Relaxed structures from a DFT study of these cases:
- MoO2Cl2 adsorbed on a full inhibitor layer of methanesulfonic acid (bound by MeSO3H → CH3SO3* + ½ H2; 5.9 per nm²) on bare Mo(110)
- the reaction MoO2Cl2 → MoO2Cl* + Cl* at a full inhibitor layer of methanesulfonic acid (bound by MeSO3H → CH3SO3* + ½ H2; 5.9 per nm²) on bare Mo(110)
- the reaction MoO2Cl2 → MoOCl2* + O* at a full inhibitor layer of methanesulfonic acid (bound by MeSO3H → CH3SO3* + ½ H2; 5.9 per nm²) on bare Mo(110)
- the reaction [CH3O3S]* + MoO2Cl2 → Cl* + [CH3O3S]MoO2Cl* at a full inhibitor layer of methanesulfonic acid (bound by MeSO3H → CH3SO3* + ½ H2; 5.9 per nm²) on bare Mo(110)
- MoO2Cl2 adsorbed on a full inhibitor layer of methanesulfonic acid (bound by MeSO3H → CH3SO3* + ½ H2; 5.9 per nm²), less one molecule per cell, on bare Mo(110)
- the reaction MoO2Cl2 → MoO2Cl* + Cl* at a full inhibitor layer of methanesulfonic acid (bound by MeSO3H → CH3SO3* + ½ H2; 5.9 per nm²), less one molecule per cell, on bare Mo(110)

They can include metastable forms and reference structures, such as a clean host or a free molecule. Learned potentials proposed many of the starting structures, and made any amorphous part.

A slab (C9Cl2H27Mo89O29S9), relaxed in r2SCAN+rVV10 with the first 44 atoms held:
165
Lattice="12.9631 0 0 -6.1003 11.8623 0 0 0 30" pbc="T T F"
Mo 6.482 0 6
Mo 9.15 0.539 6
Mo 11.819 1.078 6
Mo 1.525 1.618 6
Mo 4.194 2.157 6
Mo 6.863 2.696 6
Mo 9.532 3.235 6
Mo -0.762 3.774 6
Mo 1.906 4.314 6
Mo 4.575 4.853 6
Mo 7.244 5.392 6
Mo -3.05 5.931 6
Mo -0.381 6.47 6
Mo 2.288 7.01 6
Mo 4.957 7.549 6
Mo 7.625 8.088 6
Mo -2.669 8.627 6
Mo 0 9.166 6
Mo 2.669 9.706 6
Mo 5.338 10.245 6
Mo -4.957 10.784 6
Mo -2.288 11.323 6
Mo 0 0 8.223
Mo 2.669 0.539 8.223
Mo 5.338 1.078 8.223
Mo 8.007 1.618 8.223
Mo 10.676 2.157 8.223
Mo 0.381 2.696 8.223
Mo 3.05 3.235 8.223
Mo 5.719 3.774 8.223
Mo 8.388 4.314 8.223
Mo -1.906 4.853 8.223
Mo 0.763 5.392 8.223
Mo 3.431 5.931 8.223
Mo 6.1 6.47 8.223
Mo 8.769 7.01 8.223
Mo -1.525 7.549 8.223
Mo 1.144 8.088 8.223
Mo 3.813 8.627 8.223
Mo 6.482 9.166 8.223
Mo -3.813 9.706 8.223
Mo -1.144 10.245 8.223
Mo 1.525 10.784 8.223
Mo 4.194 11.323 8.223
Mo 9.154 0.529 10.447
Mo 4.193 2.173 10.44
Mo 9.533 3.237 10.445
Mo 4.563 4.838 10.434
Mo 7.242 5.394 10.447
Mo -3.033 5.95 10.43
Mo -2.662 8.611 10.435
Mo 5.338 10.256 10.445
Mo -2.286 11.322 10.443
Mo 6.483 0.001 10.462
Mo 11.805 1.061 10.462
Mo 1.531 1.623 10.45
Mo 6.86 2.696 10.461
Mo -0.771 3.76 10.452
Mo 1.904 4.314 10.463
Mo -0.373 6.467 10.461
Mo 2.291 7.022 10.458
Mo 4.955 7.55 10.452
Mo 7.624 8.092 10.456
Mo -0.008 9.151 10.457
Mo 2.68 9.723 10.46
Mo -4.964 10.785 10.461
Mo 2.729 0.586 12.575
Mo 5.353 1.062 12.62
Mo 7.993 1.649 12.606
Mo 10.625 2.127 12.601
Mo 0.4 2.688 12.597
Mo 5.724 3.736 12.634
Mo 8.441 4.375 12.573
Mo -1.849 4.852 12.594
Mo 0.768 5.39 12.557
Mo 3.397 5.928 12.607
Mo 6.052 6.417 12.578
Mo 8.76 7.05 12.604
Mo 1.14 8.052 12.621
Mo 3.863 8.695 12.587
Mo 6.488 9.146 12.629
Mo -3.837 9.723 12.59
Mo -1.19 10.182 12.583
Mo 1.514 10.822 12.614
Mo 6.858 11.814 12.632
Mo 3.051 3.257 12.716
Mo -1.547 7.537 12.779
Mo 4.18 11.347 12.799
O 2.683 0.471 14.749
O 7.908 1.924 14.742
O 10.722 2.387 14.748
O -1.36 4.661 14.706
O 3.29 6.211 14.724
O 8.458 7.208 14.715
O -3.936 9.962 14.703
O 1.205 10.983 14.74
O 5.479 0.795 14.787
O 0.158 2.726 14.771
O 3.053 3.205 14.845
O 6.065 3.571 14.804
O 8.385 4.313 14.766
O 6.142 6.463 14.82
O -1.675 7.45 14.826
O 1.455 7.861 14.819
O 3.793 8.571 14.765
O 6.603 8.847 14.824
O -1.116 10.278 14.769
O -5.748 11.644 14.807
O 4.068 11.406 14.867
S -1.152 3.275 15.196
S 7.458 3.253 15.199
S 2.844 7.54 15.211
S 7.105 7.511 15.212
S -4.36 11.293 15.19
S -0.16 11.312 15.203
S 2.624 3.675 16.184
O 1.604 4.693 16.162
H 4.55 5.021 16.253
S -2.017 7.356 16.31
S 3.798 11.446 16.361
O -2.793 6.179 16.619
H 0.038 6.262 16.646
H 5.751 10.187 16.622
O 9.514 0.899 16.815
O -2.556 8.606 16.801
O 2.914 10.381 16.777
H 12.137 0.069 16.874
C 7.504 3.2 16.947
C -1.211 3.364 16.934
C 4.095 4.304 16.929
H 0.157 8.029 16.86
C -4.274 11.195 16.925
O 2.255 2.501 17.018
C 2.908 7.449 16.956
C 7.27 7.507 16.955
C -0.105 11.322 16.95
H 4.746 3.449 17.086
C -0.439 7.145 17.065
C 5.37 11.099 17.077
H 8.51 2.897 17.228
H 10.89 3.99 17.167
H 3.948 7.26 17.216
H 8.109 8.164 17.19
H -3.252 10.919 17.174
H 0.815 11.829 17.241
H 1.537 0.296 17.332
H 11.651 2.357 17.33
H 6.786 2.452 17.282
H -0.291 3.841 17.269
H 7.244 4.186 17.325
H 7.543 6.496 17.251
H 2.276 6.618 17.265
H 2.592 8.412 17.345
H -0.084 10.289 17.288
H -4.955 10.414 17.251
H -0.992 11.838 17.313
H 6.336 7.836 17.406
H 3.813 4.746 17.884
H -0.614 7.024 18.134
H 5.21 10.991 18.149
O 0.54 1.58 18.868
O 1.567 4.194 19.045
Cl 4.06 1.644 19.185
Mo 1.885 2.54 19.253
Cl 1.856 2.405 21.532

A slab (C9Cl2H27Mo89O29S9), relaxed in r2SCAN+rVV10 with the first 44 atoms held:
165
Lattice="12.9631 0 0 -6.1003 11.8623 0 0 0 30" pbc="T T F"
Mo 6.482 0 6
Mo 9.15 0.539 6
Mo 11.819 1.078 6
Mo 1.525 1.618 6
Mo 4.194 2.157 6
Mo 6.863 2.696 6
Mo 9.532 3.235 6
Mo -0.762 3.774 6
Mo 1.906 4.314 6
Mo 4.575 4.853 6
Mo 7.244 5.392 6
Mo -3.05 5.931 6
Mo -0.381 6.47 6
Mo 2.288 7.01 6
Mo 4.957 7.549 6
Mo 7.625 8.088 6
Mo -2.669 8.627 6
Mo 0 9.166 6
Mo 2.669 9.706 6
Mo 5.338 10.245 6
Mo -4.957 10.784 6
Mo -2.288 11.323 6
Mo 0 0 8.223
Mo 2.669 0.539 8.223
Mo 5.338 1.078 8.223
Mo 8.007 1.618 8.223
Mo 10.676 2.157 8.223
Mo 0.381 2.696 8.223
Mo 3.05 3.235 8.223
Mo 5.719 3.774 8.223
Mo 8.388 4.314 8.223
Mo -1.906 4.853 8.223
Mo 0.763 5.392 8.223
Mo 3.431 5.931 8.223
Mo 6.1 6.47 8.223
Mo 8.769 7.01 8.223
Mo -1.525 7.549 8.223
Mo 1.144 8.088 8.223
Mo 3.813 8.627 8.223
Mo 6.482 9.166 8.223
Mo -3.813 9.706 8.223
Mo -1.144 10.245 8.223
Mo 1.525 10.784 8.223
Mo 4.194 11.323 8.223
Mo 9.153 0.529 10.447
Mo 4.192 2.173 10.441
Mo 9.533 3.237 10.446
Mo 4.563 4.838 10.434
Mo 7.243 5.394 10.447
Mo -3.032 5.95 10.43
Mo -2.662 8.61 10.435
Mo 5.338 10.256 10.445
Mo -2.286 11.322 10.443
Mo 6.482 0.001 10.462
Mo 11.805 1.061 10.462
Mo 1.531 1.622 10.45
Mo 6.86 2.696 10.461
Mo -0.771 3.761 10.453
Mo 1.905 4.314 10.463
Mo -0.373 6.467 10.46
Mo 2.292 7.022 10.458
Mo 4.955 7.55 10.452
Mo 7.624 8.091 10.456
Mo -0.008 9.151 10.458
Mo 2.68 9.722 10.46
Mo -4.964 10.785 10.461
Mo 2.728 0.586 12.576
Mo 5.351 1.062 12.619
Mo 7.991 1.65 12.606
Mo 10.624 2.125 12.6
Mo 0.399 2.689 12.597
Mo 5.723 3.737 12.632
Mo 8.441 4.376 12.573
Mo -1.848 4.853 12.596
Mo 0.769 5.389 12.555
Mo 3.397 5.928 12.606
Mo 6.051 6.417 12.579
Mo 8.76 7.05 12.605
Mo 1.139 8.051 12.621
Mo 3.863 8.695 12.586
Mo 6.487 9.145 12.629
Mo -3.836 9.723 12.589
Mo -1.191 10.182 12.584
Mo 1.516 10.823 12.614
Mo 6.858 11.814 12.632
Mo 3.049 3.255 12.718
Mo -1.546 7.534 12.782
Mo 4.177 11.347 12.802
O 7.903 1.926 14.741
O 10.72 2.382 14.749
O -1.37 4.658 14.71
O 3.289 6.209 14.723
O 8.456 7.208 14.716
O -3.937 9.961 14.703
O 1.206 10.984 14.739
O 2.683 0.47 14.751
O 5.477 0.793 14.787
O 0.155 2.728 14.771
O 3.049 3.204 14.845
O 6.061 3.573 14.803
O 8.382 4.314 14.767
O 6.14 6.464 14.821
O -1.677 7.448 14.827
O 1.454 7.86 14.818
O 3.793 8.57 14.765
O 6.602 8.848 14.825
O -1.114 10.276 14.771
O -5.749 11.644 14.806
O 4.067 11.405 14.868
S -1.157 3.273 15.197
S 7.453 3.254 15.198
S 2.843 7.539 15.21
S 7.103 7.511 15.212
S -4.361 11.292 15.189
S -0.159 11.311 15.202
S 2.619 3.673 16.184
O 1.601 4.693 16.164
H 4.546 5.019 16.255
S -2.018 7.359 16.312
S 3.795 11.445 16.362
O -2.793 6.182 16.626
H 5.751 10.194 16.627
H 0.036 6.265 16.654
O 9.504 0.897 16.815
O -2.558 8.61 16.8
O 2.917 10.376 16.779
H 12.134 0.077 16.868
C 7.499 3.2 16.947
C -1.213 3.36 16.935
C 4.091 4.3 16.93
H 0.157 8.033 16.853
C -4.278 11.193 16.925
C -0.1 11.322 16.949
O 2.25 2.499 17.017
C 2.908 7.447 16.956
C 7.268 7.507 16.956
H 4.741 3.445 17.085
C -0.44 7.151 17.067
C 5.369 11.108 17.078
H 8.502 2.885 17.227
H 10.871 3.958 17.172
H 3.948 7.259 17.215
H 8.106 8.165 17.191
H -4.962 10.414 17.249
H -3.257 10.913 17.175
H 0.807 11.854 17.238
H 1.535 0.295 17.331
H 11.684 2.35 17.332
H 6.773 2.46 17.281
H -0.306 3.864 17.265
H 7.25 4.188 17.325
H 7.541 6.496 17.25
H 2.276 6.616 17.264
H 2.592 8.41 17.346
H -0.048 10.29 17.287
H -1 11.813 17.315
H 6.333 7.835 17.406
H 3.81 4.741 17.886
H -0.613 7.039 18.137
H 5.213 11.006 18.151
O 0.539 1.573 18.871
O 1.564 4.189 19.048
Cl 4.058 1.641 19.182
Mo 1.883 2.535 19.257
Cl 1.857 2.399 21.535

A slab (C9Cl2H27Mo89O29S9), relaxed in r2SCAN+rVV10 with the first 44 atoms held:
165
Lattice="12.9631 0 0 -6.1003 11.8623 0 0 0 30" pbc="T T F"
Mo 6.482 0 6
Mo 9.15 0.539 6
Mo 11.819 1.078 6
Mo 1.525 1.618 6
Mo 4.194 2.157 6
Mo 6.863 2.696 6
Mo 9.532 3.235 6
Mo -0.762 3.774 6
Mo 1.906 4.314 6
Mo 4.575 4.853 6
Mo 7.244 5.392 6
Mo -3.05 5.931 6
Mo -0.381 6.47 6
Mo 2.288 7.01 6
Mo 4.957 7.549 6
Mo 7.625 8.088 6
Mo -2.669 8.627 6
Mo 0 9.166 6
Mo 2.669 9.706 6
Mo 5.338 10.245 6
Mo -4.957 10.784 6
Mo -2.288 11.323 6
Mo 0 0 8.223
Mo 2.669 0.539 8.223
Mo 5.338 1.078 8.223
Mo 8.007 1.618 8.223
Mo 10.676 2.157 8.223
Mo 0.381 2.696 8.223
Mo 3.05 3.235 8.223
Mo 5.719 3.774 8.223
Mo 8.388 4.314 8.223
Mo -1.906 4.853 8.223
Mo 0.763 5.392 8.223
Mo 3.431 5.931 8.223
Mo 6.1 6.47 8.223
Mo 8.769 7.01 8.223
Mo -1.525 7.549 8.223
Mo 1.144 8.088 8.223
Mo 3.813 8.627 8.223
Mo 6.482 9.166 8.223
Mo -3.813 9.706 8.223
Mo -1.144 10.245 8.223
Mo 1.525 10.784 8.223
Mo 4.194 11.323 8.223
Mo 9.155 0.536 10.43
Mo 11.826 1.088 10.438
Mo 4.193 2.176 10.443
Mo 9.536 3.236 10.448
Mo -3.035 5.941 10.43
Mo 4.949 7.542 10.446
Mo -2.68 8.611 10.441
Mo 2.678 9.703 10.439
Mo -2.287 11.321 10.445
Mo 1.542 1.643 10.463
Mo 6.863 2.692 10.458
Mo -0.756 3.774 10.471
Mo 1.907 4.319 10.474
Mo 4.559 4.835 10.452
Mo 7.239 5.387 10.45
Mo -0.391 6.47 10.469
Mo 2.289 7.008 10.455
Mo 7.619 8.09 10.468
Mo -0.015 9.153 10.452
Mo 5.341 10.25 10.456
Mo -4.962 10.795 10.46
Mo 0.385 11.853 10.458
Mo 2.719 0.605 12.58
Mo 5.365 1.054 12.599
Mo 8.024 1.618 12.609
Mo 10.633 2.088 12.603
Mo 0.411 2.746 12.628
Mo 5.742 3.701 12.636
Mo 8.44 4.362 12.58
Mo -1.857 4.841 12.627
Mo 0.721 5.455 12.595
Mo 3.447 5.942 12.63
Mo 6.042 6.408 12.599
Mo 8.765 7.024 12.616
Mo 1.184 8.109 12.552
Mo 3.772 8.643 12.597
Mo 6.512 9.111 12.625
Mo -3.857 9.759 12.605
Mo -1.202 10.172 12.591
Mo 1.494 10.787 12.614
Mo 4.245 11.323 12.601
Mo 6.845 11.852 12.623
Mo 3.078 3.253 12.811
Mo -1.632 7.548 12.773
O 0.959 6.988 14.419
O 2.586 0.543 14.735
O 5.534 0.772 14.691
O 8.471 7.105 14.714
O -4.005 10.045 14.701
Cl 4.01 10.019 14.663
O 7.935 1.883 14.76
O 10.728 2.206 14.775
O 0.13 2.802 14.799
O 6.088 3.536 14.781
O 8.406 4.269 14.784
O -1.584 4.56 14.774
O 6.148 6.402 14.791
O 6.653 8.773 14.848
O -1.113 10.286 14.817
O 1.227 10.933 14.76
O -5.847 11.689 14.815
O 3.192 3.233 14.924
O 3.218 6.182 14.86
O -1.719 7.506 14.872
S -1.236 3.192 15.226
S 7.469 3.212 15.208
S 7.121 7.426 15.232
S -0.134 11.319 15.2
S -4.45 11.363 15.191
S 1.992 6.703 15.482
H 1.347 4.507 15.864
H 0.101 5.697 16.322
S -2.115 7.574 16.339
O 2.225 7.88 16.307
S 3.361 2.9 16.4
H 4.926 4.67 16.438
C 1.159 5.447 16.376
H -0.015 8.638 16.511
O -3.056 8.632 16.621
O 4.284 1.825 16.666
O -2.474 6.263 16.835
H 5.394 10.698 16.915
C -4.365 11.328 16.932
C -0.032 11.449 16.936
O 2.058 2.729 17.018
C -1.269 3.201 16.985
C 7.443 3.156 16.956
C 7.253 7.355 16.964
H 6.792 0.376 17.132
O 9.233 0.462 17.113
C 4.138 4.329 17.103
H 6.553 2.59 17.234
H 7.689 6.385 17.2
C -0.649 8.084 17.193
H 7.97 8.122 17.247
H -3.372 10.968 17.187
H 1.57 0.486 17.279
H 11.119 2.326 17.288
H 8.351 2.654 17.285
H -0.239 3.144 17.338
H -1.759 4.126 17.29
H 7.378 4.176 17.327
H 3.437 5.131 17.266
H 0.36 10.512 17.318
H -5.116 10.626 17.288
H -1.012 11.705 17.324
H 1.496 5.414 17.408
H 6.257 7.475 17.387
H -0.123 7.235 17.607
O 4.373 7.236 17.905
O 2.842 10.038 17.863
C 5.241 11.043 17.938
H -0.989 8.712 18.013
H 11.885 0.107 18.114
H 4.533 4.007 18.066
S 3.523 11.41 18.156
Mo 3.068 8.156 18.494
H 5.534 10.296 18.676
O 1.745 7.188 18.937
O 3.287 11.806 19.512
Cl 3.867 8.782 20.527

A slab (C9Cl2H27Mo89O29S9, net moment 0.5 μB), relaxed in r2SCAN+rVV10 with the first 44 atoms held:
165
Lattice="12.9631 0 0 -6.1003 11.8623 0 0 0 30" pbc="T T F"
Mo 6.482 0 6
Mo 9.15 0.539 6
Mo 11.819 1.078 6
Mo 1.525 1.618 6
Mo 4.194 2.157 6
Mo 6.863 2.696 6
Mo 9.532 3.235 6
Mo -0.762 3.774 6
Mo 1.906 4.314 6
Mo 4.575 4.853 6
Mo 7.244 5.392 6
Mo -3.05 5.931 6
Mo -0.381 6.47 6
Mo 2.288 7.01 6
Mo 4.957 7.549 6
Mo 7.625 8.088 6
Mo -2.669 8.627 6
Mo 0 9.166 6
Mo 2.669 9.706 6
Mo 5.338 10.245 6
Mo -4.957 10.784 6
Mo -2.288 11.323 6
Mo 0 0 8.223
Mo 2.669 0.539 8.223
Mo 5.338 1.078 8.223
Mo 8.007 1.618 8.223
Mo 10.676 2.157 8.223
Mo 0.381 2.696 8.223
Mo 3.05 3.235 8.223
Mo 5.719 3.774 8.223
Mo 8.388 4.314 8.223
Mo -1.906 4.853 8.223
Mo 0.763 5.392 8.223
Mo 3.431 5.931 8.223
Mo 6.1 6.47 8.223
Mo 8.769 7.01 8.223
Mo -1.525 7.549 8.223
Mo 1.144 8.088 8.223
Mo 3.813 8.627 8.223
Mo 6.482 9.166 8.223
Mo -3.813 9.706 8.223
Mo -1.144 10.245 8.223
Mo 1.525 10.784 8.223
Mo 4.194 11.323 8.223
Mo 9.155 0.537 10.43
Mo 11.826 1.087 10.437
Mo 4.193 2.176 10.443
Mo 9.536 3.235 10.447
Mo 7.238 5.388 10.45
Mo -3.034 5.942 10.429
Mo 4.948 7.542 10.448
Mo -2.68 8.612 10.441
Mo 2.679 9.704 10.438
Mo -2.286 11.32 10.445
Mo 1.543 1.643 10.462
Mo 6.864 2.692 10.458
Mo -0.756 3.772 10.469
Mo 1.907 4.319 10.473
Mo 4.559 4.835 10.452
Mo -0.392 6.469 10.468
Mo 2.287 7.009 10.455
Mo 7.618 8.09 10.468
Mo -0.015 9.152 10.451
Mo 5.341 10.25 10.458
Mo -4.962 10.795 10.461
Mo 0.385 11.853 10.458
Mo 1.186 8.111 12.549
Mo 2.721 0.605 12.578
Mo 5.367 1.055 12.599
Mo 8.026 1.619 12.609
Mo 10.635 2.089 12.604
Mo 0.412 2.746 12.627
Mo 5.742 3.7 12.634
Mo 8.441 4.362 12.578
Mo -1.86 4.84 12.624
Mo 0.717 5.452 12.592
Mo 3.448 5.944 12.633
Mo 6.041 6.407 12.6
Mo 8.764 7.025 12.614
Mo 3.77 8.642 12.601
Mo 6.512 9.11 12.63
Mo -3.857 9.759 12.606
Mo -1.203 10.175 12.596
Mo 1.492 10.784 12.61
Mo 4.247 11.325 12.601
Mo 6.846 11.853 12.623
Mo 3.079 3.254 12.813
Mo -1.633 7.556 12.778
O 0.931 6.94 14.38
O 2.589 0.543 14.73
O 5.543 0.777 14.69
O 8.475 7.098 14.706
O -4.002 10.045 14.7
Cl 4.033 10.024 14.661
O 7.94 1.888 14.761
O 10.735 2.21 14.77
O 0.135 2.811 14.795
O 6.089 3.536 14.776
O 8.406 4.273 14.779
O -1.582 4.565 14.768
O 6.156 6.393 14.784
O -1.105 10.293 14.823
O 1.236 10.938 14.753
O -5.844 11.69 14.812
O 3.19 3.236 14.915
O 3.199 6.183 14.854
O -1.729 7.521 14.871
O 6.66 8.762 14.863
S -1.232 3.199 15.224
S 7.47 3.217 15.208
S 7.128 7.413 15.238
S -0.121 11.326 15.201
S -4.446 11.364 15.19
S 1.968 6.715 15.462
H 1.342 4.524 15.928
O 2.171 7.928 16.234
S -2.134 7.573 16.34
S 3.356 2.902 16.393
H 4.935 4.653 16.437
C 1.153 5.483 16.404
H 0.093 5.725 16.352
H -0.039 8.649 16.514
O -3.105 8.602 16.622
O 4.274 1.823 16.658
O -2.464 6.249 16.824
H 5.439 10.842 16.914
C -4.357 11.332 16.931
C -0.004 11.461 16.935
O 2.05 2.736 17.006
C -1.268 3.208 16.982
C 7.441 3.174 16.955
C 7.26 7.298 16.971
H 6.83 0.381 17.121
O 9.253 0.547 17.131
C 4.135 4.327 17.096
H 6.559 2.598 17.237
H 3.443 5.141 17.24
H 7.915 6.45 17.169
C -0.682 8.112 17.201
H -3.365 10.966 17.183
H 1.586 0.493 17.276
H 11.093 2.351 17.282
H 8.354 2.685 17.291
H -0.241 3.124 17.337
H -1.734 4.147 17.285
H 7.361 4.197 17.315
H 7.763 8.196 17.319
H 0.384 10.522 17.317
H -5.113 10.639 17.292
H -0.98 11.726 17.331
H 1.5 5.497 17.434
H 6.255 7.184 17.376
H -0.156 7.277 17.645
O 4.362 7.267 17.749
O 2.891 10.106 17.821
C 5.271 11.147 17.948
H -1.034 8.762 17.999
H 4.514 4.008 18.066
H 11.898 0.214 18.164
S 3.544 11.475 18.159
Mo 3.114 8.207 18.435
H 5.569 10.379 18.661
O 1.762 7.297 18.924
O 3.287 11.841 19.519
Cl 4.056 8.773 20.432

A slab (C9Cl2H27Mo89O29S9), relaxed in r2SCAN+rVV10 with the first 44 atoms held:
165
Lattice="12.9631 0 0 -6.1003 11.8623 0 0 0 30" pbc="T T F"
Mo 6.482 0 6
Mo 9.15 0.539 6
Mo 11.819 1.078 6
Mo 1.525 1.618 6
Mo 4.194 2.157 6
Mo 6.863 2.696 6
Mo 9.532 3.235 6
Mo -0.762 3.774 6
Mo 1.906 4.314 6
Mo 4.575 4.853 6
Mo 7.244 5.392 6
Mo -3.05 5.931 6
Mo -0.381 6.47 6
Mo 2.288 7.01 6
Mo 4.957 7.549 6
Mo 7.625 8.088 6
Mo -2.669 8.627 6
Mo 0 9.166 6
Mo 2.669 9.706 6
Mo 5.338 10.245 6
Mo -4.957 10.784 6
Mo -2.288 11.323 6
Mo 0 0 8.223
Mo 2.669 0.539 8.223
Mo 5.338 1.078 8.223
Mo 8.007 1.618 8.223
Mo 10.676 2.157 8.223
Mo 0.381 2.696 8.223
Mo 3.05 3.235 8.223
Mo 5.719 3.774 8.223
Mo 8.388 4.314 8.223
Mo -1.906 4.853 8.223
Mo 0.763 5.392 8.223
Mo 3.431 5.931 8.223
Mo 6.1 6.47 8.223
Mo 8.769 7.01 8.223
Mo -1.525 7.549 8.223
Mo 1.144 8.088 8.223
Mo 3.813 8.627 8.223
Mo 6.482 9.166 8.223
Mo -3.813 9.706 8.223
Mo -1.144 10.245 8.223
Mo 1.525 10.784 8.223
Mo 4.194 11.323 8.223
Mo 6.488 0.012 10.447
Mo 1.53 1.611 10.428
Mo 4.196 2.172 10.419
Mo 1.889 4.303 10.443
Mo 4.574 4.856 10.441
Mo 7.254 5.394 10.427
Mo -3.026 5.937 10.439
Mo -0.379 6.454 10.445
Mo -2.663 8.618 10.416
Mo -2.281 11.325 10.426
Mo 9.164 0.528 10.494
Mo 11.8 1.076 10.482
Mo 6.872 2.699 10.45
Mo 9.537 3.231 10.463
Mo -0.762 3.776 10.484
Mo 2.286 7.009 10.477
Mo 4.96 7.549 10.451
Mo 7.616 8.084 10.46
Mo 0.004 9.169 10.453
Mo 2.679 9.729 10.465
Mo 5.323 10.259 10.48
Mo -4.969 10.783 10.451
Mo -1.178 10.205 12.545
Mo 2.733 0.58 12.572
Mo 5.336 1.062 12.571
Mo 7.992 1.668 12.623
Mo 0.448 2.66 12.569
Mo 3.055 3.212 12.632
Mo 5.736 3.766 12.588
Mo 8.399 4.396 12.576
Mo -1.872 4.833 12.584
Mo 3.348 5.896 12.58
Mo 8.781 7.028 12.56
Mo 1.062 8.041 12.562
Mo 6.544 9.176 12.632
Mo -3.825 9.739 12.571
Mo -6.061 11.803 12.616
Mo 10.652 2.17 12.702
Mo 0.79 5.392 12.734
Mo 6.051 6.428 12.676
Mo -1.513 7.564 12.729
Mo 3.812 8.726 12.683
Mo 1.548 10.904 12.746
Mo 4.147 11.31 12.796
O 4.426 7.122 13.708
O 1.985 8.55 14.29
O 10.865 3.559 14.507
O 2.287 5.676 14.497
O 10.757 0.782 14.566
O -0.323 5.097 14.647
O 5.351 0.871 14.722
O 5.957 3.605 14.716
O 8.721 7.269 14.662
O -1.59 7.569 14.727
O -3.875 9.983 14.673
O 2.669 0.503 14.762
O 7.78 1.941 14.785
O 0.161 2.684 14.779
O 3.134 3.42 14.757
O 8.291 4.307 14.785
O 6.798 8.796 14.773
O -1.264 10.334 14.766
O -5.73 11.611 14.773
O 6.501 6.385 14.882
O 1.009 11.065 14.855
S 7.321 3.285 15.207
S -0.756 3.772 15.168
S 7.376 7.511 15.22
S -4.343 11.289 15.193
Mo 2.692 9.819 15.338
S -0.421 11.412 15.271
S 2.708 4.619 15.527
H 4.848 5.571 15.686
S 10.327 0.782 16.019
S -1.816 7.362 16.223
O 3.134 11.675 16.173
H 0.359 6.45 16.34
C 4.065 5.291 16.378
Cl 4.48 8.762 16.356
O 9.973 2.068 16.529
O 1.679 4.398 16.49
O -2.502 6.114 16.46
H 0.303 8.203 16.624
H 5.783 11.026 16.641
C -0.179 7.254 16.83
O -2.409 8.539 16.815
H 12.491 0.84 16.914
C 7.161 3.288 16.947
C -0.889 3.832 16.921
H 3.68 6.167 16.899
C -4.305 11.144 16.919
C 11.643 0.164 16.989
C 7.591 7.538 16.951
C -0.575 11.564 16.998
H 4.358 4.497 17.068
H 4.727 0.432 17.167
H 6.268 2.707 17.194
H -1.937 3.8 17.175
H 7.009 4.325 17.242
H -0.433 4.762 17.229
H 8.008 6.565 17.21
H 8.346 8.291 17.174
H -5.083 10.436 17.197
H -3.329 10.746 17.188
H -0.298 3.003 17.311
H 6.473 0.071 17.387
H 1.629 0.267 17.368
H 8.072 2.879 17.375
H 6.63 7.73 17.423
H -0.798 10.585 17.415
Cl 1.834 9.631 17.585
O 3.967 2.494 17.673
H -0.23 7.113 17.909
H 11.253 0.139 18.007
O 1.62 2.004 18.199
S 3.009 2.002 18.678
O 3.418 0.724 19.244
H 2.738 4.161 19.589
C 3.043 3.198 19.995
H 4.054 3.248 20.393
H 2.349 2.876 20.768
